Relaxed point defects in BaSr2O3 (P-3m1)

Each is one defect in a periodic cell, named by the atoms that it adds and removes. Nearby atoms may have rearranged, and its site needn't be the most stable one. Unless it was free, the lattice is the bulk crystal's, which may come from another functional.

N in place of one O atom (Ba9NO26Sr18, charge -1), relaxed in r2SCAN:
54
Lattice="-11.1941 0 0 -5.5971 -9.6944 0 -5.5971 3.2315 9.1947" pbc="T T T"
Ba -14.93 -6.469 0.016
Ba -7.46 -6.469 0.014
Ba -11.191 0.006 0.016
O -14.963 -8.591 1.743
O -11.196 -8.589 1.699
O -7.42 -8.589 1.74
O -13.052 -5.383 1.657
O -9.335 -5.382 1.658
O -5.6 -5.43 1.738
O -11.195 -2.161 1.656
O -7.489 -2.171 1.697
O -3.707 -2.17 1.696
Sr -13.064 -7.544 3.132
Sr -9.326 -7.547 3.128
Sr -14.93 -4.31 3.13
Sr -11.196 -4.31 3.12
Sr -7.459 -4.309 3.135
Sr -13.062 -1.072 3.13
Sr -9.328 -1.074 3.129
Sr -5.598 -1.079 3.095
Sr -16.791 -7.542 3.162
O -14.898 -6.444 4.608
O -11.192 -6.45 4.589
O -7.491 -6.45 4.608
O -13.048 -3.238 4.587
O -9.344 -3.239 4.59
O -5.594 -3.216 4.577
O -11.194 -0.033 4.607
O -7.452 -0.009 4.574
O -3.744 -0.009 4.575
Sr -14.926 -2.156 6.044
Sr -7.461 -2.157 6.042
Sr -5.6 1.071 6.043
Sr -16.793 -5.399 6.065
Sr -13.055 -5.385 6.05
Sr -9.333 -5.385 6.051
Sr -11.198 -2.162 6.054
Sr -13.053 1.075 6.067
Sr -9.336 1.078 6.065
O -18.684 -4.266 7.503
O -14.897 -4.266 7.503
O -11.193 -4.309 7.531
O -16.792 -1.082 7.52
O -13.087 -1.123 7.506
O -9.305 -1.123 7.502
O -14.979 2.149 7.5
O -7.408 2.154 7.504
N -11.194 2.158 7.631
Ba -18.666 -6.465 9.152
Ba -14.921 -6.463 9.154
Ba -16.792 -3.264 9.179
Ba -14.908 0.008 9.178
Ba -11.195 -0.007 9.156
Ba -7.483 0.005 9.178

N in place of one O atom (Ba9NO26Sr18, charge +1, atomic moments summing to 1.4 μB), loosely relaxed in r2SCAN:
54
Lattice="-11.1941 0 0 -5.5971 -9.6944 0 -5.5971 3.2315 9.1947" pbc="T T T"
Ba -5.6 -3.319 0.101
Ba -7.533 0.035 0.101
Ba -3.683 0.025 0.09
O -14.926 -8.618 1.673
O -11.196 -8.617 1.663
O -7.487 -8.631 1.653
O -13.069 -5.395 1.67
O -9.322 -5.393 1.676
O -5.597 -5.394 1.685
O -7.458 -2.153 1.679
O -3.734 -2.155 1.67
O -11.194 -2.148 1.678
Sr -16.795 -7.547 3.148
Sr -13.042 -7.517 3.141
Sr -9.348 -7.521 3.136
Sr -14.893 -4.308 3.137
Sr -11.197 -4.311 3.132
Sr -7.492 -4.31 3.136
Sr -13.049 -1.1 3.129
Sr -9.343 -1.098 3.132
Sr -5.593 -1.071 3.141
O -18.657 -6.469 4.597
O -14.925 -6.464 4.584
O -11.191 -6.462 4.603
O -13.056 -3.226 4.602
O -9.331 -3.229 4.599
O -5.597 -3.227 4.588
O -14.916 0.001 4.608
O -11.198 -0.002 4.609
O -7.463 -0.005 4.597
Sr -16.786 -5.289 5.971
Sr -13.141 1.031 5.983
Sr -9.243 1.035 5.972
Sr -13.071 -5.391 6.062
Sr -9.317 -5.387 6.07
Sr -14.925 -2.166 6.061
Sr -11.19 -2.152 6.079
Sr -7.465 -2.164 6.062
Sr -5.6 1.08 6.054
O -18.628 -4.339 7.516
O -14.95 -4.34 7.517
O -11.197 -4.318 7.534
O -16.789 -1.074 7.498
O -13.052 -1.044 7.51
O -9.333 -1.039 7.513
O -14.893 2.145 7.51
O -7.497 2.144 7.513
N -11.192 2.157 7.525
Ba -16.79 -3.217 9.181
Ba -13.068 -3.221 9.17
Ba -9.324 -3.225 9.168
Ba -18.648 -0.005 9.187
Ba -14.928 -0.002 9.19
Ba -5.596 3.216 9.179

N in place of one O atom (Ba9NO26Sr18, charge +3), relaxed in r2SCAN:
54
Lattice="-11.1941 0 0 -5.5971 -9.6944 0 -5.5971 3.2315 9.1947" pbc="T T T"
Ba -9.31 -3.229 0.038
Ba -3.752 0.009 0.043
Ba -5.69 -9.656 0.105
Ba -5.634 -3.284 0.066
Ba -13.083 -9.408 0.456
O -7.471 -8.656 1.623
O -9.339 -5.288 1.595
O -5.666 -5.322 1.649
O -11.21 -2.163 1.632
O -7.485 -2.104 1.65
O -15.071 -8.552 1.743
O -11.137 -8.567 1.748
O -13.091 -5.432 1.706
O -3.773 -2.169 1.655
Sr -13.095 -1.194 3.049
Sr -16.819 -7.492 3.125
Sr -9.368 -7.507 3.115
Sr -14.935 -4.317 3.139
Sr -11.236 -4.313 3.119
Sr -7.506 -4.3 3.114
Sr -9.38 -1.108 3.148
Sr -5.591 -1.115 3.144
Sr -13.108 -7.432 3.214
O -11.167 -0.07 4.526
O -14.99 -6.469 4.646
O -7.523 -6.495 4.614
O -9.35 -3.251 4.603
O -5.657 -3.268 4.611
O -13.087 -3.227 4.579
O -7.51 -0.004 4.584
O -3.838 -0.021 4.57
O -11.179 -6.491 4.652
Sr -13.059 0.787 5.667
Sr -16.866 -5.295 6.026
Sr -9.34 -5.255 5.985
Sr -9.328 1.017 5.991
Sr -5.78 0.979 5.951
Sr -13.085 -5.401 6.093
Sr -14.97 -2.184 6.058
Sr -11.221 -2.196 6.063
Sr -7.504 -2.16 6.065
O -11.182 -4.375 7.533
O -18.718 -4.327 7.521
O -14.985 -4.348 7.53
O -13.105 -1.065 7.461
O -16.78 -1.018 7.489
O -9.385 -1.038 7.481
O -7.487 2.126 7.509
O -12.859 2.028 7.636
N -11.581 2.142 7.56
Ba -13.098 -3.231 9.147
Ba -16.809 -3.181 9.156
Ba -9.36 -3.181 9.156
Ba -7.486 -0.019 9.157

N in place of one O atom (Ba9NO26Sr18, atomic moments summing to 0.7 μB), loosely relaxed in r2SCAN:
54
Lattice="-11.1941 0 0 -5.5971 -9.6944 0 -5.5971 3.2315 9.1947" pbc="T T T"
Ba -9.261 -9.672 0.046
Ba -7.456 -6.469 0.001
Ba -5.591 -3.302 0.045
Ba -11.172 -0.007 0
O -14.892 -8.637 1.651
O -11.188 -8.606 1.679
O -7.433 -8.602 1.714
O -13.061 -5.381 1.672
O -9.335 -5.383 1.661
O -5.592 -5.415 1.714
O -11.2 -2.158 1.674
O -7.466 -2.168 1.679
O -3.728 -2.159 1.685
Sr -16.793 -7.538 3.147
Sr -13.054 -7.539 3.126
Sr -9.331 -7.529 3.135
Sr -14.914 -4.314 3.14
Sr -11.193 -4.313 3.136
Sr -7.477 -4.315 3.137
Sr -13.052 -1.084 3.137
Sr -9.328 -1.084 3.123
Sr -5.6 -1.075 3.123
O -14.925 -6.467 4.608
O -11.198 -6.464 4.596
O -7.474 -6.457 4.59
O -13.056 -3.232 4.593
O -9.333 -3.23 4.593
O -5.605 -3.209 4.58
O -11.191 -0.003 4.606
O -7.497 0.017 4.608
O -3.752 -0.005 4.581
Sr -16.793 -5.329 6.02
Sr -13.111 1.044 6.022
Sr -9.312 1.062 6.046
Sr -13.065 -5.386 6.054
Sr -9.329 -5.386 6.052
Sr -14.93 -2.156 6.051
Sr -11.198 -2.156 6.057
Sr -7.469 -2.149 6.053
Sr -5.609 1.073 6.052
O -18.667 -4.29 7.505
O -14.913 -4.287 7.514
O -11.195 -4.312 7.524
O -16.795 -1.078 7.517
O -13.075 -1.099 7.513
O -9.333 -1.072 7.516
O -14.946 2.149 7.502
O -7.472 2.153 7.514
N -11.237 2.184 7.574
Ba -20.511 -3.252 9.193
Ba -16.791 -3.245 9.182
Ba -14.919 0.002 9.18
Ba -7.463 -0.003 9.185
Ba -13.035 3.211 9.181

N in place of one O atom (Ba9NO26Sr18, charge +2, atomic moments summing to 0.7 μB), loosely relaxed in r2SCAN:
54
Lattice="-11.1941 0 0 -5.5971 -9.6944 0 -5.5971 3.2315 9.1947" pbc="T T T"
Ba -5.688 -3.249 0.034
Ba -3.777 -0.01 0.01
Ba -5.7 -9.648 0.124
Ba -13.082 -9.4 0.407
O -7.484 -8.673 1.638
O -9.33 -5.254 1.565
O -11.196 -2.167 1.615
O -15.076 -8.565 1.744
O -11.122 -8.562 1.731
O -13.08 -5.437 1.691
O -5.66 -5.354 1.663
O -3.769 -2.175 1.658
O -7.494 -2.099 1.718
Sr -16.818 -7.487 3.131
Sr -9.365 -7.52 3.125
Sr -14.956 -4.318 3.131
Sr -11.227 -4.305 3.102
Sr -7.489 -4.295 3.111
Sr -13.093 -1.178 3.06
Sr -5.601 -1.12 3.135
Sr -13.111 -7.438 3.199
Sr -9.38 -1.108 3.152
O -11.165 -0.077 4.548
O -14.976 -6.468 4.632
O -11.183 -6.484 4.64
O -7.524 -6.482 4.582
O -9.348 -3.268 4.608
O -13.083 -3.238 4.556
O -5.646 -3.245 4.604
O -7.517 0.013 4.594
O -3.82 -0.013 4.578
Sr -13.038 0.823 5.721
Sr -5.779 0.986 5.938
Sr -16.881 -5.325 6.042
Sr -9.316 -5.271 5.989
Sr -9.354 1.028 6.006
Sr -13.084 -5.395 6.082
Sr -14.965 -2.193 6.063
Sr -11.226 -2.207 6.056
Sr -7.503 -2.161 6.057
O -14.978 -4.356 7.524
O -11.163 -4.4 7.522
O -18.721 -4.26 7.508
O -13.093 -1.181 7.451
O -16.769 -0.991 7.501
O -9.386 -1.036 7.494
O -7.469 2.126 7.503
N -11.583 2.19 7.576
O -12.926 1.935 7.743
Ba -16.799 -3.168 9.149
Ba -13.102 -3.234 9.158
Ba -9.388 -3.167 9.171
Ba -14.858 0.045 9.19
Ba -7.494 -0.018 9.161

Cs in place of one Ba atom (Ba8CsO27Sr18, charge -1), relaxed in r2SCAN:
54
Lattice="-11.1941 0 0 -5.5971 -9.6944 0 -5.5971 3.2315 9.1947" pbc="T T T"
Ba -11.195 -6.463 0.01
O -11.197 -8.626 1.654
O -13.068 -5.387 1.656
O -9.323 -5.386 1.656
O -5.599 -5.388 1.659
O -7.462 -2.156 1.656
O -3.736 -2.158 1.655
O -14.805 -8.548 1.796
O -7.586 -8.548 1.797
O -11.197 -2.294 1.796
Sr -16.793 -7.546 3.117
Sr -14.923 -4.31 3.123
Sr -7.469 -4.309 3.123
Sr -13.06 -1.077 3.115
Sr -9.333 -1.077 3.115
Sr -5.599 -1.073 3.124
Sr -13.051 -7.536 3.161
Sr -9.342 -7.536 3.161
Sr -11.197 -4.32 3.156
O -11.197 -0.004 4.539
O -11.196 -6.463 4.644
O -14.946 -6.434 4.59
O -7.445 -6.434 4.589
O -13.097 -3.233 4.593
O -9.296 -3.232 4.592
O -5.599 -3.235 4.589
O -7.45 -0.036 4.593
O -3.749 -0.036 4.593
Sr -11.196 -2.144 6.032
Sr -13.05 1.07 6.026
Sr -9.343 1.069 6.026
Sr -16.794 -5.391 6.062
Sr -13.061 -5.39 6.067
Sr -9.33 -5.39 6.067
Sr -14.929 -2.159 6.063
Sr -7.466 -2.158 6.063
Sr -5.6 1.078 6.064
O -11.195 -4.177 7.385
O -14.808 2.081 7.387
O -7.584 2.08 7.388
O -18.657 -4.312 7.529
O -14.929 -4.313 7.528
O -16.794 -1.079 7.526
O -13.073 -1.083 7.525
O -9.321 -1.081 7.527
O -11.195 2.159 7.529
Ba -13.042 -3.264 9.188
Ba -9.351 -3.263 9.188
Ba -14.947 0.03 9.193
Ba -11.198 -0.005 9.173
Ba -7.446 0.03 9.193
Ba -13.1 3.229 9.191
Ba -9.292 3.229 9.191
Cs -5.599 3.23 9.193

Cs in place of one Ba atom (Ba8CsO27Sr18, charge +1, atomic moments summing to 1.7 μB), loosely relaxed in r2SCAN:
54
Lattice="-11.1941 0 0 -5.5971 -9.6944 0 -5.5971 3.2315 9.1947" pbc="T T T"
Ba -3.737 -6.472 -0.001
O -13.064 -5.38 1.645
O -9.328 -5.383 1.645
O -11.194 -8.624 1.655
O -5.6 -5.406 1.664
O -7.482 -2.144 1.669
O -3.715 -2.142 1.668
O -14.843 -8.568 1.795
O -7.547 -8.572 1.793
O -11.198 -2.254 1.791
Sr -16.791 -7.512 3.142
Sr -13.048 -7.526 3.149
Sr -14.93 -4.308 3.125
Sr -7.464 -4.308 3.124
Sr -13.084 -1.098 3.147
Sr -9.31 -1.095 3.144
Sr -5.6 -1.084 3.127
Sr -9.344 -7.525 3.15
Sr -11.195 -4.324 3.153
O -14.934 -6.457 4.593
O -11.194 -6.464 4.597
O -7.456 -6.457 4.593
O -13.076 -3.235 4.593
O -9.315 -3.23 4.593
O -5.6 -3.237 4.587
O -11.198 -0.002 4.589
O -7.463 -0.011 4.591
O -3.738 -0.011 4.592
Sr -13.085 -5.373 6.037
Sr -9.307 -5.37 6.035
Sr -11.197 -2.144 6.034
Sr -5.602 1.042 6.037
Sr -13.049 1.06 6.037
Sr -9.344 1.06 6.038
Sr -16.792 -5.379 6.063
Sr -14.937 -2.162 6.058
Sr -7.456 -2.16 6.06
O -11.194 -4.216 7.391
O -14.849 2.104 7.391
O -7.545 2.101 7.389
O -18.681 -4.325 7.518
O -14.905 -4.324 7.518
O -16.792 -1.057 7.525
O -13.069 -1.087 7.535
O -9.326 -1.088 7.536
O -11.199 2.157 7.528
Ba -16.794 -3.237 9.186
Ba -13.057 -3.238 9.191
Ba -14.926 0.005 9.191
Ba -11.196 -0.001 9.188
Ba -7.467 0.008 9.186
Ba -13.064 3.23 9.193
Ba -9.328 3.225 9.184
Cs -5.598 3.231 9.193

Cs in place of one Ba atom (Ba8CsO27Sr18, charge +3, atomic moments summing to 1.7 μB), loosely relaxed in r2SCAN:
54
Lattice="-11.1941 0 0 -5.5971 -9.6944 0 -5.5971 3.2315 9.1947" pbc="T T T"
Ba -7.457 -6.465 0.04
Ba -9.311 -3.263 0.053
Cs -11.477 -0.166 0.513
O -11.27 -8.633 1.599
O -13.105 -5.44 1.605
O -5.561 -5.405 1.638
O -9.228 -5.343 1.565
O -7.461 -2.12 1.638
O -3.655 -2.119 1.709
O -14.855 -8.568 1.8
O -7.648 -8.451 1.816
O -11.123 -2.408 1.816
Sr -16.767 -7.478 3.146
Sr -13.055 -7.541 3.12
Sr -14.908 -4.316 3.126
Sr -7.36 -4.259 3.05
Sr -9.256 -1.086 3.143
Sr -5.587 -1.061 3.117
Sr -9.374 -7.54 3.157
Sr -11.222 -4.36 3.156
Sr -13.142 -1.125 3.212
O -11.175 -6.458 4.516
O -18.579 -6.49 4.584
O -14.892 -6.459 4.614
O -9.305 -3.152 4.569
O -5.581 -3.221 4.571
O -11.222 -0.027 4.575
O -7.426 0.023 4.621
O -13.013 -3.252 4.653
O -14.918 0.048 4.661
Sr -9.043 -5.215 5.782
Sr -11.162 -2.053 5.958
Sr -12.942 1.034 5.951
Sr -9.351 1.054 6.011
Sr -13.056 -5.47 6.057
Sr -16.718 -5.364 6.066
Sr -14.906 -2.154 6.095
Sr -7.402 -2.109 6.074
Sr -5.666 1.119 6.056
O -7.642 2.049 7.409
O -10.049 -6.576 7.48
O -10.768 -5.279 7.497
O -18.586 -4.279 7.467
O -14.814 -4.326 7.535
O -9.367 -1.161 7.504
O -13.011 -1.061 7.511
O -16.742 -0.975 7.529
O -11.292 2.156 7.504
Ba -18.738 -6.437 9.181
Ba -20.521 -3.316 9.178
Ba -16.783 -3.231 9.174
Ba -7.494 -0.055 9.166
Ba -11.162 0.013 9.176
Ba -9.395 3.219 9.17

Cs in place of one Ba atom (Ba8CsO27Sr18, atomic moments summing to 0.9 μB), relaxed in r2SCAN:
54
Lattice="-11.1941 0 0 -5.5971 -9.6944 0 -5.5971 3.2315 9.1947" pbc="T T T"
Ba -14.935 -6.487 0
Ba -11.196 -6.466 0.002
Ba -7.483 0.001 0.001
O -13.066 -5.38 1.649
O -9.325 -5.381 1.65
O -11.194 -8.623 1.654
O -5.599 -5.397 1.661
O -7.475 -2.152 1.665
O -3.724 -2.152 1.664
O -14.823 -8.557 1.795
O -7.565 -8.561 1.792
O -11.197 -2.276 1.793
Sr -16.789 -7.529 3.13
Sr -14.926 -4.312 3.125
Sr -7.465 -4.312 3.125
Sr -13.073 -1.087 3.131
Sr -9.321 -1.081 3.128
Sr -5.6 -1.077 3.122
Sr -13.052 -7.531 3.152
Sr -9.341 -7.53 3.153
Sr -11.196 -4.323 3.155
O -11.194 -6.464 4.614
O -14.938 -6.446 4.594
O -7.452 -6.447 4.593
O -13.086 -3.235 4.593
O -9.306 -3.23 4.59
O -5.599 -3.233 4.591
O -11.198 -0.004 4.569
O -7.455 -0.022 4.59
O -3.746 -0.022 4.591
Sr -11.196 -2.145 6.031
Sr -13.051 1.062 6.032
Sr -9.341 1.063 6.033
Sr -16.793 -5.389 6.061
Sr -13.072 -5.385 6.054
Sr -9.319 -5.378 6.051
Sr -14.928 -2.157 6.061
Sr -7.466 -2.157 6.061
Sr -5.604 1.061 6.053
O -11.195 -4.193 7.392
O -14.828 2.094 7.391
O -7.568 2.091 7.389
O -18.667 -4.317 7.521
O -14.918 -4.318 7.521
O -16.793 -1.07 7.523
O -13.068 -1.087 7.534
O -9.327 -1.088 7.536
O -11.198 2.157 7.53
Ba -13.053 -3.25 9.191
Ba -14.936 0.015 9.188
Ba -11.196 0 9.182
Ba -7.457 0.02 9.184
Ba -9.312 3.225 9.185
Cs -5.599 3.23 9.192

Cs in place of one Ba atom (Ba8CsO27Sr18, charge +2, atomic moments summing to 2.6 μB), loosely relaxed in r2SCAN:
54
Lattice="-11.1941 0 0 -5.5971 -9.6944 0 -5.5971 3.2315 9.1947" pbc="T T T"
Ba -11.194 -6.469 0
O -13.074 -5.383 1.642
O -9.323 -5.381 1.647
O -11.194 -8.629 1.656
O -5.596 -5.411 1.669
O -7.488 -2.141 1.673
O -3.713 -2.139 1.671
O -14.863 -8.577 1.79
O -7.531 -8.58 1.787
O -11.195 -2.227 1.784
Sr -16.795 -7.508 3.15
Sr -13.043 -7.527 3.141
Sr -9.347 -7.528 3.142
Sr -14.932 -4.301 3.125
Sr -11.2 -4.325 3.132
Sr -7.456 -4.304 3.122
Sr -13.09 -1.101 3.148
Sr -9.303 -1.099 3.15
Sr -5.599 -1.089 3.128
O -14.927 -6.463 4.589
O -11.195 -6.458 4.576
O -7.464 -6.462 4.589
O -13.065 -3.234 4.593
O -9.327 -3.235 4.587
O -5.599 -3.235 4.598
O -11.197 -0.01 4.619
O -7.466 -0.003 4.593
O -3.733 -0.005 4.592
Sr -13.094 -5.366 6.034
Sr -9.297 -5.365 6.036
Sr -5.597 1.037 6.035
Sr -13.051 1.066 6.042
Sr -9.345 1.065 6.043
Sr -16.794 -5.387 6.06
Sr -14.93 -2.162 6.061
Sr -7.466 -2.164 6.059
Sr -11.193 -2.15 6.054
O -11.196 -4.249 7.401
O -14.867 2.116 7.395
O -7.524 2.113 7.393
O -18.677 -4.327 7.515
O -14.908 -4.325 7.512
O -16.795 -1.061 7.514
O -13.066 -1.08 7.535
O -9.324 -1.079 7.54
O -11.199 2.154 7.529
Ba -13.06 -3.236 9.186
Ba -9.335 -3.243 9.183
Ba -14.93 0.004 9.188
Ba -11.199 0.001 9.191
Ba -7.46 0.011 9.191
Ba -13.062 3.229 9.189
Ba -9.331 3.226 9.185
Cs -5.599 3.226 9.194
